Relaxed structures: Ag2HfSe3

Hydrostatic pressure was applied to Ag2HfSe3. The atoms and the lattice relaxed at each pressure.

Ag2HfSe3 (C2/m), relaxed in r2SCAN (VASP):
{"group": "C2/m", "cell": {"a": 19.985, "b": 3.931, "c": 7.286, "beta": 90.67}, "sites": [["Ag", "4i", 0.0281, 0, 0.8253], ["Ag", "4i", 0.1981, 0.5, 0.5003], ["Hf", "4i", 0.1516, 0.5, 0.9284], ["Se", "4i", 0.0801, 0.5, 0.6377], ["Se", "4i", 0.1051, 0, 0.1396], ["Se", "4i", 0.2386, 0, 0.8067]]}

Ag2HfSe3 (C2/m), at 1 GPa, relaxed in r2SCAN (VASP):
{"group": "C2/m", "cell": {"a": 19.892, "b": 3.908, "c": 7.169, "beta": 91.56}, "sites": [["Ag", "4i", 0.0274, 0, 0.8232], ["Ag", "4i", 0.1977, 0.5, 0.5015], ["Hf", "4i", 0.1508, 0.5, 0.9295], ["Se", "4i", 0.0786, 0.5, 0.6322], ["Se", "4i", 0.1056, 0, 0.1452], ["Se", "4i", 0.2376, 0, 0.8057]]}

Ag2HfSe3 (C2/m), at 1 GPa, relaxed in PBEsol (VASP):
{"group": "C2/m", "cell": {"a": 19.562, "b": 3.877, "c": 6.994, "beta": 91.02}, "sites": [["Ag", "4i", 0.0315, 0, 0.8261], ["Ag", "4i", 0.1997, 0.5, 0.5165], ["Hf", "4i", 0.1485, 0.5, 0.9308], ["Se", "4i", 0.0761, 0.5, 0.6225], ["Se", "4i", 0.1039, 0, 0.1559], ["Se", "4i", 0.2387, 0, 0.8066]]}

Ag2HfSe3 (C2/m), at 2 GPa, relaxed in r2SCAN (VASP):
{"group": "C2/m", "cell": {"a": 19.819, "b": 3.886, "c": 7.08, "beta": 92.24}, "sites": [["Ag", "4i", 0.0269, 0, 0.8218], ["Ag", "4i", 0.1974, 0.5, 0.502], ["Hf", "4i", 0.1503, 0.5, 0.9307], ["Se", "4i", 0.0775, 0.5, 0.6283], ["Se", "4i", 0.106, 0, 0.1501], ["Se", "4i", 0.2367, 0, 0.8051]]}

Ag2HfSe3 (C2/m), at 2 GPa, relaxed in PBEsol (VASP):
{"group": "C2/m", "cell": {"a": 19.502, "b": 3.854, "c": 6.92, "beta": 91.56}, "sites": [["Ag", "4i", 0.031, 0, 0.8249], ["Ag", "4i", 0.1993, 0.5, 0.5161], ["Hf", "4i", 0.148, 0.5, 0.9317], ["Se", "4i", 0.0755, 0.5, 0.6187], ["Se", "4i", 0.1042, 0, 0.1601], ["Se", "4i", 0.238, 0, 0.8066]]}

Ag2HfSe3 (C2/m), at 3 GPa, relaxed in r2SCAN (VASP):
{"group": "C2/m", "cell": {"a": 19.761, "b": 3.865, "c": 7.006, "beta": 92.82}, "sites": [["Ag", "4i", 0.0265, 0, 0.8207], ["Ag", "4i", 0.197, 0.5, 0.5018], ["Hf", "4i", 0.15, 0.5, 0.9318], ["Se", "4i", 0.0768, 0.5, 0.6251], ["Se", "4i", 0.1063, 0, 0.1544], ["Se", "4i", 0.236, 0, 0.8046]]}

Ag2HfSe3 (C2/m), at 3 GPa, relaxed in PBEsol (VASP):
{"group": "C2/m", "cell": {"a": 19.449, "b": 3.833, "c": 6.858, "beta": 92.03}, "sites": [["Ag", "4i", 0.0305, 0, 0.8239], ["Ag", "4i", 0.199, 0.5, 0.5154], ["Hf", "4i", 0.1477, 0.5, 0.9325], ["Se", "4i", 0.075, 0.5, 0.6156], ["Se", "4i", 0.1045, 0, 0.1639], ["Se", "4i", 0.2374, 0, 0.8066]]}
